Relaxed structures from a DFT study of the aqueous cleavage of the Si-N bond of Si(NH2)2F-NH2 (a cluster model of silicon nitride) by HF2⁻; 3 further explicit waters

They can include metastable forms and fragments. Learned potentials proposed many of the starting structures.

The reactants' complex (3 F, 13 H, 3 N, 3 O and 1 Si atoms, charge -1, singlet), relaxed in B3LYP-D4 in a continuum of water:
23
pbc="F F F"
N 0.669 1.432 1.314
Si 1.474 1.449 -0.148
N 3.119 1.147 0.001
F 1.372 2.806 -1.031
N 0.558 0.321 -1.205
F 0.339 -2.148 -0.337
F -2.028 0.708 -1.32
O -2.013 -1.954 -1.658
O -2.245 0.533 1.3
O -0.946 -1.882 1.883
H 1.06 1.856 2.152
H -0.332 1.223 1.399
H 3.482 0.432 0.627
H 3.794 1.418 -0.711
H 0.931 0.301 -2.161
H 0.565 -0.686 -0.846
H -0.484 0.565 -1.286
H -2.111 -0.974 -1.575
H -1.16 -2.129 -1.195
H -1.86 -0.349 1.506
H -2.211 0.6 0.31
H -1.54 -2.644 1.948
H -0.432 -2.025 1.034

The products' complex (3 F, 13 H, 3 N, 3 O and 1 Si atoms, charge -1, singlet), relaxed in B3LYP-D4 in a continuum of water:
23
pbc="F F F"
N -0.095 -1.946 0.645
Si 0.524 -0.194 1.282
N -1.063 0.123 1.887
F 1.108 1.285 1.895
N 2.072 2.51 -0.98
F 1.615 -1.028 2.204
F -2.059 -1.811 -1.318
O 0.042 -0.974 -2.64
O -2.715 0.587 -0.51
O 1.024 0.114 -0.264
H -0.42 -2.548 1.408
H 0.481 -0.57 -1.859
H -1.185 0.886 2.549
H -1.712 -0.634 2.093
H -2.175 0.606 0.31
H -2.521 -0.322 -0.869
H 1.438 3.283 -0.763
H 0.671 -2.452 0.192
H -0.798 -1.325 -2.241
H -0.867 -1.893 -0.058
H 2.956 2.719 -0.509
H 2.258 2.558 -1.985
H 1.419 1.025 -0.469

An intermediate (3 F, 13 H, 3 N, 3 O and 1 Si atoms, charge -1, singlet), relaxed in B3LYP-D4 in a continuum of water:
23
pbc="F F F"
N 0.956 0.887 1.833
Si 1.612 0.441 0.29
N 3.221 0.127 -0.195
F 1.721 2.088 -0.179
N 0.33 0.216 -1.065
F 1.355 -1.241 0.647
F -2.255 -0.338 -0.34
O -3.142 -0.379 -2.791
O -1.179 -2.395 0.937
O -1.878 1.4 1.631
H 0.971 0.191 2.575
H 1.21 1.803 2.199
H 3.865 0.867 -0.454
H 3.676 -0.766 -0.041
H 0.277 1.03 -1.684
H 0.566 -0.59 -1.654
H -0.645 0.034 -0.72
H -2.81 -0.387 -1.853
H -2.919 -1.254 -3.14
H -1.655 -1.666 0.466
H -0.25 -2.098 0.912
H -2.122 0.779 0.903
H -0.906 1.25 1.725

An intermediate (3 F, 13 H, 3 N, 3 O and 1 Si atoms, charge -1, singlet), relaxed in B3LYP-D4 in a continuum of water:
23
pbc="F F F"
N 0.753 -0.515 -0.705
Si -0.429 -1.613 0.258
N -0.898 -3.039 -0.56
F 0.947 -2.377 0.943
N -0.893 -0.988 1.809
F 0.862 2.151 -0.072
F -1.703 -0.712 -0.508
O -1.748 2.089 -0.538
O 0.638 1.374 2.457
O 2.374 2.727 -2.119
H 0.773 0.487 -0.392
H 1.717 -0.857 -0.661
H -1.763 -3.109 -1.086
H -0.462 -3.937 -0.382
H 1.77 2.827 -2.869
H -0.607 -1.519 2.629
H 0.774 1.75 1.554
H 1.783 2.522 -1.344
H -1.865 1.121 -0.541
H 0.491 -0.485 -1.696
H -1.846 -0.649 1.92
H 0.11 0.559 2.272
H -0.778 2.193 -0.371
